Relaxed structures from a DFT study of Ca on Ga's site at the extrinsic stacking fault on (0001) in GaN (P63mc)

They can include metastable forms and reference structures, such as a clean host or a free molecule. Learned potentials proposed many of the starting structures, and made any amorphous part.

A guest at one site (CaGa131N132, charge -1), relaxed in r2SCAN:
264
Lattice="9.551 -5.5143 0 0 11.0286 0 0 0 28.5262" pbc="T T T"
Ga 4.776 -2.758 -0.002
Ga 6.368 0 -0.003
Ga 4.776 2.757 -0.002
Ga 0 5.514 -0.002
Ga 3.184 5.514 -0.003
N 4.776 -2.758 1.95
N 7.96 -2.758 1.947
N 0 -0.001 1.945
N 3.184 -0.001 1.947
N 6.368 -0.001 1.949
N 1.592 2.757 1.947
N 4.776 2.757 1.95
N 7.959 2.757 1.947
N 0 5.514 1.95
N 3.184 5.514 1.949
N 6.368 5.514 1.947
N 1.592 8.271 1.947
Ga 6.368 -3.677 2.585
Ga 1.592 -0.919 2.584
Ga 4.775 -0.919 2.586
Ga 7.959 -0.92 2.586
Ga 0 1.837 2.584
Ga 3.183 1.837 2.585
Ga 6.368 1.838 2.586
Ga 1.592 4.594 2.586
Ga 4.776 4.595 2.586
Ga 7.96 4.595 2.584
Ga 0 7.352 2.585
Ga 3.184 7.352 2.586
N 6.368 -3.677 4.535
N 1.592 -0.92 4.534
N 4.776 -0.92 4.535
N 7.959 -0.919 4.535
N 0 1.837 4.534
N 3.184 1.837 4.535
N 6.368 1.837 4.535
N 1.592 4.595 4.535
N 4.776 4.595 4.535
N 7.96 4.595 4.534
N 0 7.352 4.535
N 3.184 7.352 4.535
Ga 4.776 -2.758 5.176
Ga 7.96 -2.758 5.176
Ga 0 -0.001 5.175
Ga 3.184 -0.001 5.176
Ga 6.368 -0.001 5.177
Ga 1.592 2.757 5.176
Ga 4.776 2.757 5.176
Ga 7.959 2.757 5.176
Ga 0 5.514 5.176
Ga 3.184 5.514 5.177
Ga 6.368 5.513 5.176
Ga 1.592 8.271 5.176
N 4.776 -2.758 7.123
N 7.96 -2.757 7.122
N 0 -0.001 7.122
N 3.184 -0.001 7.122
N 6.368 -0.001 7.123
N 1.592 2.757 7.122
N 4.776 2.757 7.123
N 7.959 2.757 7.122
N 0 5.514 7.123
N 3.184 5.514 7.123
N 6.367 5.513 7.122
N 1.593 8.271 7.122
Ga 6.369 -3.677 7.765
Ga 1.592 -0.92 7.767
Ga 4.776 -0.92 7.769
Ga 7.959 -0.919 7.769
Ga 0 1.837 7.767
Ga 3.183 1.837 7.765
Ga 6.367 1.837 7.769
Ga 1.592 4.595 7.769
Ga 4.775 4.595 7.769
Ga 7.96 4.595 7.767
Ga 0 7.353 7.765
Ga 3.184 7.351 7.769
N 6.371 -3.678 9.708
N 1.592 -0.92 9.711
N 4.777 -0.92 9.714
N 7.959 -0.918 9.714
N 0 1.837 9.711
N 3.181 1.836 9.708
N 6.367 1.837 9.714
N 1.592 4.596 9.714
N 4.775 4.594 9.714
N 7.96 4.595 9.711
N 0 7.355 9.708
N 3.185 7.351 9.714
Ga 4.781 -2.761 10.355
Ga 7.96 -2.758 10.357
Ga 0 -0.001 10.359
Ga 3.183 0 10.357
Ga 6.368 -0.001 10.365
Ga 1.592 2.756 10.357
Ga 4.771 2.754 10.355
Ga 7.96 2.757 10.357
Ga 0 5.52 10.355
Ga 3.184 5.514 10.365
Ga 6.368 5.514 10.357
Ga 1.592 8.271 10.357
N 4.789 -2.765 12.296
N 7.962 -2.758 12.3
N 0 -0.001 12.302
N 3.183 -0.002 12.3
N 6.368 -0.001 12.312
N 4.763 2.749 12.296
N 1.59 2.756 12.3
N 7.958 2.758 12.3
N 0 5.529 12.296
N 3.184 5.514 12.312
N 6.369 5.512 12.3
N 1.593 8.273 12.3
Ga 3.197 -1.846 12.937
Ga 0 3.69 12.937
Ga 6.355 3.668 12.937
Ga 7.961 -4.597 12.957
Ga 6.374 -1.842 12.961
Ga 1.591 0.918 12.957
Ga 4.77 0.915 12.961
Ga 7.959 0.925 12.961
Ga 3.178 3.673 12.961
Ga 1.592 6.439 12.961
Ga 4.781 6.429 12.961
Ga 0 9.191 12.957
N 7.964 -4.598 14.898
N 3.217 -1.858 14.863
N 6.38 -1.843 14.907
N 1.588 0.916 14.898
N 4.766 0.91 14.907
N 7.957 0.932 14.907
N 0 3.714 14.863
N 3.171 3.671 14.907
N 6.335 3.657 14.863
N 1.595 6.446 14.907
N 4.786 6.424 14.907
N 0 9.195 14.898
Ga 1.628 -0.94 15.533
Ga 0 1.879 15.533
Ga 7.923 4.574 15.533
Ga 6.38 -3.684 15.562
Ga 4.783 -0.931 15.555
Ga 7.966 -0.907 15.555
Ga 3.172 1.831 15.562
Ga 6.354 1.837 15.555
Ga 1.586 4.607 15.555
Ga 4.768 4.583 15.555
Ga 0 7.366 15.562
Ga 3.198 7.351 15.555
N 1.799 -1.039 17.416
N 0 2.076 17.416
N 7.753 4.475 17.416
N 6.379 -3.683 17.514
N 4.821 -0.936 17.504
N 7.952 -0.872 17.504
N 3.172 1.831 17.514
N 6.33 1.807 17.504
N 1.6 4.642 17.504
N 4.731 4.578 17.504
N 3.221 7.322 17.504
N 0 7.365 17.514
Ga 4.789 -2.765 18.15
Ga 7.965 -2.712 18.136
Ga 3.221 -0.028 18.136
Ga 4.763 2.749 18.15
Ga 7.917 2.739 18.136
Ga 1.587 2.803 18.136
Ga 0 5.529 18.15
Ga 6.331 5.486 18.136
Ga 1.635 8.253 18.136
Ca 0 0 18.175
Ga 6.368 0 18.156
Ga 3.184 5.514 18.156
N 4.779 -2.759 20.11
N 7.962 -2.753 20.108
N 3.187 -0.005 20.108
N 6.368 0 20.115
N 1.589 2.762 20.108
N 4.773 2.755 20.11
N 7.954 2.757 20.108
N 0 5.517 20.11
N 3.184 5.514 20.115
N 6.365 5.509 20.108
N 1.598 8.271 20.108
N 0 0 20.4
Ga 6.375 -3.681 20.738
Ga 4.777 -0.921 20.746
Ga 7.96 -0.918 20.746
Ga 3.177 1.834 20.738
Ga 6.366 1.838 20.746
Ga 1.591 4.596 20.746
Ga 4.775 4.594 20.746
Ga 0 7.36 20.739
Ga 3.185 7.352 20.746
Ga 1.603 -0.926 20.797
Ga 0 1.85 20.797
Ga 7.948 4.589 20.797
N 6.37 -3.678 22.705
N 4.78 -0.921 22.706
N 7.959 -0.915 22.706
N 3.182 1.836 22.705
N 6.364 1.835 22.706
N 1.593 4.599 22.706
N 4.772 4.594 22.706
N 3.187 7.349 22.706
N 0 7.355 22.705
N 1.619 -0.935 22.755
N 0 1.869 22.755
N 7.932 4.579 22.755
Ga 4.778 -2.759 23.336
Ga 0 0 23.308
Ga 6.368 0 23.338
Ga 4.774 2.756 23.336
Ga 0 5.516 23.336
Ga 3.184 5.514 23.338
Ga 7.953 -2.749 23.354
Ga 3.194 0.001 23.354
Ga 7.955 2.747 23.354
Ga 1.598 2.765 23.354
Ga 6.357 5.515 23.354
Ga 1.596 8.261 23.354
N 4.775 -2.757 25.296
N 7.953 -2.754 25.309
N 0 0 25.289
N 3.19 0.003 25.309
N 6.368 0 25.297
N 7.96 2.75 25.309
N 1.598 2.76 25.309
N 4.777 2.757 25.296
N 0 5.513 25.296
N 3.184 5.514 25.297
N 6.362 5.518 25.309
N 1.592 8.264 25.309
Ga 6.364 -3.675 25.937
Ga 1.59 -0.918 25.923
Ga 4.778 -0.92 25.934
Ga 7.959 -0.917 25.934
Ga 0 1.835 25.923
Ga 3.187 1.84 25.937
Ga 6.366 1.836 25.934
Ga 1.592 4.597 25.934
Ga 4.774 4.594 25.934
Ga 7.962 4.596 25.923
Ga 0 7.348 25.937
Ga 3.186 7.351 25.934
N 6.367 -3.676 27.891
N 1.592 -0.92 27.883
N 4.777 -0.921 27.889
N 7.96 -0.918 27.889
N 0 1.838 27.883
N 3.185 1.838 27.891
N 6.366 1.837 27.889
N 1.592 4.597 27.889
N 4.774 4.594 27.889
N 7.959 4.595 27.883
N 0 7.351 27.891
N 3.186 7.351 27.889
Ga 7.961 -2.758 28.52
Ga 0 0 28.517
Ga 3.183 -0.001 28.52
Ga 1.591 2.757 28.52
Ga 7.959 2.758 28.52
Ga 6.368 5.513 28.52
Ga 1.593 8.272 28.52

A guest at one site (CaGa131N132, charge -1), relaxed in r2SCAN:
264
Lattice="9.551 -5.5143 0 0 11.0286 0 0 0 28.5262" pbc="T T T"
Ga 7.959 -2.755 0
Ga 3.184 -0.006 0.036
Ga 9.55 -0.001 0
Ga 1.587 2.76 0.036
Ga 4.782 2.76 0.036
Ga 7.96 2.759 0
Ga 6.37 5.514 -0.001
Ga 1.594 8.27 -0.001
Ga 4.775 8.27 -0.001
N 7.956 -2.755 1.959
N 0.002 0.001 1.957
N 3.184 -0.027 1.998
N 6.366 0.001 1.957
N 9.548 0.003 1.959
N 1.569 2.771 1.998
N 4.799 2.771 1.998
N 7.963 2.759 1.959
N 3.184 5.513 1.957
N 6.371 5.517 1.959
N 1.592 8.268 1.959
N 4.776 8.268 1.959
Ga 6.368 -3.676 2.59
Ga 9.543 -3.676 2.602
Ga 4.781 -0.925 2.602
Ga 7.958 -0.918 2.59
Ga 3.184 1.838 2.562
Ga 6.376 1.838 2.602
Ga 1.589 4.603 2.602
Ga 4.779 4.603 2.602
Ga 7.962 4.597 2.59
Ga 0 7.353 2.59
Ga 3.184 7.35 2.59
Ga 1.588 10.103 2.602
N 6.368 -3.676 4.549
N 7.96 -0.919 4.549
N 3.184 1.839 4.54
N 7.959 4.595 4.549
N 0 7.353 4.549
N 3.184 7.354 4.549
N 9.546 -3.679 4.559
N 4.781 -0.921 4.559
N 6.373 1.835 4.559
N 1.592 4.602 4.559
N 4.776 4.602 4.559
N 1.587 10.107 4.558
Ga 4.776 -2.758 5.185
Ga 7.958 -2.756 5.185
Ga 3.184 0.003 5.175
Ga 6.37 -0.001 5.188
Ga 9.55 0.002 5.185
Ga 1.595 2.756 5.175
Ga 4.773 2.756 5.175
Ga 7.961 2.758 5.185
Ga 3.184 5.518 5.188
Ga 6.369 5.516 5.185
Ga 9.549 5.513 5.188
Ga 1.592 8.27 5.185
N 7.958 -2.756 7.14
N -0.001 0 7.142
N 3.184 0 7.135
N 6.368 0 7.142
N 9.55 0.001 7.14
N 1.592 2.757 7.135
N 4.776 2.757 7.135
N 7.96 2.758 7.14
N 3.184 5.515 7.142
N 6.369 5.515 7.14
N 1.592 8.27 7.14
N 4.775 8.27 7.14
Ga 6.368 -3.676 7.775
Ga 1.593 -0.919 7.772
Ga 4.774 -0.919 7.771
Ga 7.959 -0.919 7.776
Ga 0.001 1.839 7.771
Ga 3.184 1.838 7.769
Ga 6.367 1.839 7.771
Ga 1.592 4.594 7.771
Ga 4.776 4.594 7.771
Ga 7.96 4.596 7.776
Ga 0 7.353 7.775
Ga 3.184 7.352 7.776
N 6.367 -3.676 9.727
N 1.592 -0.919 9.725
N 4.775 -0.919 9.725
N 7.959 -0.919 9.728
N 0 1.839 9.725
N 3.184 1.838 9.724
N 6.367 1.839 9.725
N 1.592 4.595 9.725
N 4.776 4.595 9.725
N 7.959 4.595 9.728
N 0 7.353 9.727
N 3.184 7.352 9.728
Ga 4.776 -2.757 10.362
Ga 7.96 -2.757 10.362
Ga 0.001 0 10.361
Ga 3.184 0.001 10.361
Ga 6.367 0 10.361
Ga 1.592 2.757 10.361
Ga 4.775 2.757 10.361
Ga 7.959 2.757 10.362
Ga 0 5.514 10.362
Ga 3.184 5.514 10.361
Ga 6.367 5.514 10.362
Ga 1.592 8.272 10.362
N 4.775 -2.757 12.314
N 7.959 -2.757 12.314
N 0.001 0 12.314
N 3.184 0 12.314
N 6.367 0 12.314
N 1.592 2.757 12.314
N 4.775 2.757 12.314
N 7.959 2.757 12.314
N 0 5.514 12.314
N 3.184 5.514 12.314
N 6.368 5.514 12.314
N 1.592 8.271 12.314
Ga 7.96 -4.595 12.956
Ga 3.184 -1.838 12.956
Ga 6.367 -1.838 12.956
Ga 1.592 0.919 12.957
Ga 4.775 0.919 12.957
Ga 7.959 0.919 12.956
Ga 0 3.676 12.956
Ga 3.184 3.676 12.957
Ga 6.367 3.676 12.956
Ga 1.592 6.433 12.956
Ga 4.776 6.433 12.956
Ga 0.001 9.191 12.956
N 7.96 -4.595 14.905
N 3.184 -1.838 14.904
N 6.366 -1.838 14.905
N 1.592 0.919 14.906
N 4.775 0.919 14.906
N 7.958 0.92 14.905
N 0 3.676 14.904
N 3.184 3.675 14.906
N 6.367 3.676 14.904
N 1.592 6.432 14.905
N 4.776 6.432 14.905
N 0.001 9.191 14.905
Ga 6.368 -3.676 15.549
Ga 7.959 -0.919 15.548
Ga 7.96 4.595 15.548
Ga 0 7.352 15.549
Ga 3.184 7.352 15.548
Ga 1.593 -0.919 15.552
Ga 4.775 -0.919 15.552
Ga 0.001 1.839 15.552
Ga 3.184 1.838 15.553
Ga 6.367 1.839 15.552
Ga 1.592 4.594 15.552
Ga 4.776 4.594 15.552
N 6.368 -3.677 17.494
N 1.594 -0.919 17.498
N 4.774 -0.919 17.498
N 7.96 -0.92 17.492
N 0.001 1.839 17.498
N 3.184 1.838 17.5
N 6.366 1.839 17.498
N 1.592 4.593 17.498
N 4.776 4.593 17.498
N 7.959 4.595 17.492
N 0 7.352 17.494
N 3.184 7.352 17.492
Ga 7.958 -2.756 18.145
Ga 6.369 -0.001 18.143
Ga 9.549 0 18.145
Ga 7.961 2.758 18.145
Ga 3.184 5.516 18.143
Ga 6.37 5.514 18.145
Ga 9.55 5.513 18.143
Ga 1.593 8.269 18.145
Ga 4.775 8.269 18.145
Ga 3.184 0.002 18.155
Ga 1.594 2.755 18.155
Ga 4.774 2.755 18.155
N 7.956 -2.755 20.085
N 3.184 0.002 20.1
N 6.372 -0.003 20.081
N 9.547 0.001 20.085
N 1.594 2.755 20.1
N 4.774 2.755 20.1
N 7.963 2.759 20.085
N 3.184 5.518 20.081
N 6.372 5.515 20.085
N 9.547 5.511 20.081
N 1.593 8.266 20.085
N 4.775 8.266 20.085
Ga 6.368 -3.677 20.741
Ga 9.544 -3.681 20.732
Ga 4.783 -0.924 20.732
Ga 7.96 -0.92 20.744
Ga 6.375 1.833 20.732
Ga 1.592 4.603 20.732
Ga 4.776 4.603 20.732
Ga 7.959 4.594 20.744
Ga 0 7.352 20.741
Ga 3.184 7.353 20.744
Ga 1.585 10.104 20.732
Ga 3.184 1.837 20.774
N 6.368 -3.677 22.68
N 9.53 -3.687 22.663
N 4.796 -0.933 22.663
N 7.963 -0.921 22.688
N 3.184 1.838 22.733
N 6.39 1.827 22.663
N 1.591 4.619 22.663
N 4.778 4.619 22.663
N 7.957 4.593 22.688
N 0.001 7.352 22.68
N 3.184 7.355 22.688
N 1.573 10.095 22.663
Ga 7.954 -2.758 23.34
Ga 3.184 -0.051 23.32
Ga 0.002 0 23.335
Ga 6.367 0 23.335
Ga 9.55 0.004 23.34
Ga 1.548 2.782 23.32
Ga 4.82 2.782 23.32
Ga 7.965 2.756 23.34
Ga 3.184 5.512 23.335
Ga 6.37 5.519 23.34
Ga 1.589 8.267 23.34
Ga 4.779 8.267 23.34
N 3.184 -0.266 25.196
N 1.362 2.89 25.196
N 5.006 2.889 25.196
N 7.911 -2.744 25.287
N 0.011 0.006 25.288
N 6.358 0.006 25.288
N 9.515 0.035 25.287
N 8.009 2.77 25.287
N 3.184 5.502 25.288
N 6.404 5.549 25.287
N 1.58 8.222 25.287
N 4.789 8.222 25.287
Ga 6.368 -3.677 25.941
Ga 9.509 -3.652 25.918
Ga 4.776 -0.968 25.918
Ga 7.95 -0.914 25.924
Ca 3.184 1.838 25.891
Ga 6.41 1.862 25.918
Ga 1.55 4.619 25.918
Ga 4.818 4.619 25.918
Ga 7.97 4.601 25.924
Ga 3.184 7.341 25.924
Ga 0.001 7.352 25.941
Ga 1.593 10.061 25.918
N 6.368 -3.676 27.898
N 9.547 -3.673 27.887
N 4.776 -0.925 27.887
N 7.958 -0.918 27.886
N 6.373 1.842 27.887
N 1.587 4.598 27.887
N 4.781 4.598 27.887
N 7.962 4.597 27.886
N 3.184 7.35 27.886
N 0.001 7.352 27.898
N 1.593 10.104 27.887
N 3.184 1.838 28.133
Ga 0.006 0.003 28.517
Ga 6.362 0.003 28.518
Ga 3.184 5.508 28.517

A guest at one site (CaGa131N132, charge -1), relaxed in r2SCAN:
264
Lattice="9.551 -5.5143 0 0 11.0286 0 0 0 28.5262" pbc="T T T"
Ga 6.368 0 0.008
Ga 3.184 5.514 0.008
N 4.778 -2.758 1.953
N 7.961 -2.751 1.953
N 3.189 -0.003 1.953
N 6.368 0 1.964
N 1.592 2.763 1.953
N 4.774 2.756 1.953
N 7.955 2.755 1.953
N 0.001 5.517 1.953
N 3.184 5.514 1.964
N 6.363 5.511 1.953
N 1.598 8.269 1.953
N 0.001 0 2.199
Ga 6.374 -3.679 2.584
Ga 1.598 -0.922 2.628
Ga 4.777 -0.921 2.592
Ga 7.961 -0.918 2.592
Ga 0.001 1.845 2.628
Ga 3.179 1.835 2.584
Ga 6.366 1.839 2.592
Ga 1.591 4.597 2.592
Ga 4.776 4.593 2.592
Ga 7.954 4.592 2.628
Ga 0.001 7.359 2.584
Ga 3.186 7.353 2.592
N 6.37 -3.677 4.549
N 3.183 1.837 4.549
N 0.001 7.354 4.549
N 1.616 -0.933 4.59
N 4.78 -0.921 4.551
N 7.96 -0.915 4.551
N 6.365 1.836 4.551
N 0.001 1.865 4.59
N 1.593 4.599 4.551
N 4.773 4.593 4.551
N 7.936 4.582 4.59
N 3.188 7.35 4.551
Ga 4.778 -2.758 5.182
Ga 7.955 -2.751 5.194
Ga 0.001 0 5.154
Ga 3.192 0.001 5.194
Ga 6.368 0 5.182
Ga 7.956 2.75 5.194
Ga 1.597 2.764 5.194
Ga 4.774 2.756 5.182
Ga 0.001 5.517 5.182
Ga 3.184 5.514 5.182
Ga 6.36 5.515 5.194
Ga 1.596 8.264 5.194
N 4.775 -2.757 7.141
N 0.001 0 7.132
N 6.368 0 7.141
N 4.777 2.757 7.141
N 0.001 5.513 7.141
N 3.184 5.514 7.141
N 7.955 -2.754 7.15
N 3.19 0.003 7.15
N 1.598 2.76 7.15
N 7.96 2.751 7.15
N 6.363 5.517 7.15
N 1.592 8.265 7.15
Ga 6.366 -3.675 7.78
Ga 1.59 -0.918 7.767
Ga 4.778 -0.92 7.777
Ga 7.96 -0.917 7.777
Ga 0.001 1.835 7.767
Ga 3.187 1.839 7.78
Ga 6.367 1.837 7.777
Ga 1.593 4.597 7.777
Ga 4.775 4.594 7.777
Ga 7.962 4.597 7.767
Ga 0.001 7.349 7.78
Ga 3.186 7.351 7.777
N 6.367 -3.676 9.734
N 1.593 -0.919 9.727
N 4.777 -0.92 9.732
N 7.96 -0.918 9.732
N 0.001 1.838 9.727
N 3.185 1.839 9.734
N 6.367 1.838 9.732
N 1.592 4.597 9.732
N 4.775 4.594 9.732
N 7.96 4.595 9.727
N 0.001 7.351 9.734
N 3.186 7.352 9.732
Ga 4.776 -2.757 10.366
Ga 7.961 -2.757 10.362
Ga 0.001 0 10.359
Ga 3.184 -0.001 10.362
Ga 6.368 0 10.365
Ga 1.591 2.757 10.362
Ga 4.776 2.757 10.366
Ga 7.959 2.758 10.362
Ga 0.001 5.514 10.366
Ga 3.184 5.514 10.365
Ga 6.369 5.513 10.362
Ga 1.593 8.272 10.362
N 4.776 -2.757 12.32
N 7.96 -2.757 12.318
N 0.001 0 12.316
N 3.184 0 12.318
N 6.368 0 12.32
N 1.592 2.757 12.318
N 4.776 2.757 12.32
N 7.96 2.757 12.318
N 0.001 5.514 12.32
N 3.184 5.514 12.32
N 6.368 5.514 12.318
N 1.593 8.272 12.318
Ga 7.96 -4.595 12.956
Ga 3.184 -1.838 12.958
Ga 6.369 -1.838 12.958
Ga 1.592 0.919 12.956
Ga 4.776 0.919 12.958
Ga 7.96 0.92 12.958
Ga 0.001 3.676 12.958
Ga 3.184 3.676 12.958
Ga 6.368 3.676 12.958
Ga 1.592 6.434 12.958
Ga 4.777 6.433 12.958
Ga 0.001 9.191 12.956
N 7.96 -4.595 14.909
N 3.184 -1.838 14.91
N 6.368 -1.838 14.91
N 1.592 0.919 14.909
N 4.776 0.919 14.91
N 7.96 0.919 14.91
N 0.001 3.676 14.91
N 3.184 3.676 14.91
N 6.368 3.676 14.91
N 1.592 6.433 14.91
N 4.776 6.434 14.91
N 0.001 9.191 14.909
Ga 6.369 -3.677 15.552
Ga 1.592 -0.919 15.552
Ga 4.776 -0.919 15.551
Ga 7.96 -0.919 15.551
Ga 0.001 1.838 15.552
Ga 3.184 1.838 15.552
Ga 6.368 1.838 15.551
Ga 1.592 4.595 15.551
Ga 4.776 4.595 15.551
Ga 7.96 4.595 15.552
Ga 0.001 7.353 15.552
Ga 3.184 7.353 15.551
N 6.369 -3.677 17.501
N 1.592 -0.919 17.501
N 4.776 -0.919 17.499
N 7.96 -0.92 17.499
N 0.001 1.837 17.501
N 3.183 1.837 17.501
N 6.369 1.838 17.499
N 1.593 4.594 17.499
N 4.777 4.596 17.499
N 7.961 4.596 17.501
N 0.001 7.353 17.501
N 3.184 7.353 17.499
Ga 4.776 -2.757 18.145
Ga 7.961 -2.758 18.149
Ga 3.183 -0.001 18.149
Ga 6.368 0 18.146
Ga 1.591 2.757 18.149
Ga 4.776 2.757 18.145
Ga 7.96 2.758 18.149
Ga 0.001 5.514 18.145
Ga 3.184 5.514 18.146
Ga 6.369 5.513 18.149
Ga 1.593 8.272 18.149
Ga 0.001 0 18.15
N 4.776 -2.757 20.087
N 7.962 -2.758 20.093
N 0.001 0 20.095
N 3.183 -0.002 20.093
N 6.368 0 20.089
N 1.591 2.757 20.093
N 4.776 2.757 20.087
N 7.959 2.759 20.093
N 0.001 5.514 20.087
N 3.184 5.514 20.089
N 6.369 5.513 20.093
N 1.593 8.273 20.093
Ga 6.366 -3.675 20.736
Ga 1.59 -0.918 20.748
Ga 4.777 -0.921 20.738
Ga 7.96 -0.917 20.738
Ga 0.001 1.835 20.748
Ga 3.186 1.839 20.736
Ga 6.366 1.838 20.738
Ga 1.592 4.597 20.738
Ga 4.775 4.594 20.738
Ga 7.962 4.596 20.748
Ga 0.001 7.35 20.736
Ga 3.186 7.352 20.738
N 6.364 -3.674 22.674
N 1.59 -0.918 22.693
N 4.78 -0.922 22.678
N 7.961 -0.915 22.678
N 0.001 1.835 22.693
N 3.189 1.84 22.674
N 6.364 1.836 22.678
N 1.592 4.599 22.678
N 4.773 4.592 22.678
N 7.962 4.596 22.693
N 0.001 7.347 22.674
N 3.188 7.351 22.678
Ga 4.775 -2.757 23.337
Ga 7.952 -2.753 23.325
Ga 3.192 0.004 23.325
Ga 6.368 0 23.334
Ga 7.96 2.748 23.325
Ga 1.6 2.761 23.325
Ga 4.777 2.757 23.337
Ga 0.001 5.513 23.337
Ga 3.184 5.514 23.334
Ga 6.36 5.518 23.325
Ga 1.593 8.263 23.325
Ga 0.001 0 23.368
N 4.773 -2.756 25.281
N 7.94 -2.744 25.256
N 0.001 0 25.326
N 3.206 0.01 25.256
N 6.368 0 25.273
N 7.958 2.733 25.257
N 1.612 2.771 25.256
N 4.779 2.759 25.281
N 0.001 5.511 25.281
N 3.184 5.514 25.273
N 6.346 5.525 25.256
N 1.594 8.247 25.257
Ga 6.369 -3.677 25.928
Ga 1.637 -0.945 25.913
Ga 4.781 -0.918 25.933
Ga 7.957 -0.915 25.933
Ga 3.183 1.837 25.928
Ga 6.366 1.833 25.933
Ga 0.001 1.889 25.913
Ga 1.596 4.599 25.933
Ga 4.771 4.596 25.933
Ga 7.916 4.57 25.913
Ga 3.186 7.347 25.933
Ga 0.001 7.354 25.928
N 1.823 -1.052 27.789
N 0.001 2.104 27.789
N 7.73 4.462 27.789
N 6.379 -3.682 27.881
N 4.825 -0.933 27.879
N 7.947 -0.87 27.879
N 3.174 1.832 27.881
N 6.332 1.802 27.879
N 1.605 4.645 27.879
N 4.727 4.582 27.879
N 3.221 7.317 27.879
N 0.001 7.365 27.881
Ga 4.786 -2.763 28.517
Ga 7.96 -2.708 28.511
Ca 0.001 0 28.484
Ga 3.227 -0.024 28.511
Ga 7.917 2.733 28.511
Ga 1.593 2.806 28.511
Ga 4.766 2.751 28.517
Ga 0.001 5.526 28.517
Ga 6.326 5.49 28.511
Ga 1.635 8.247 28.511
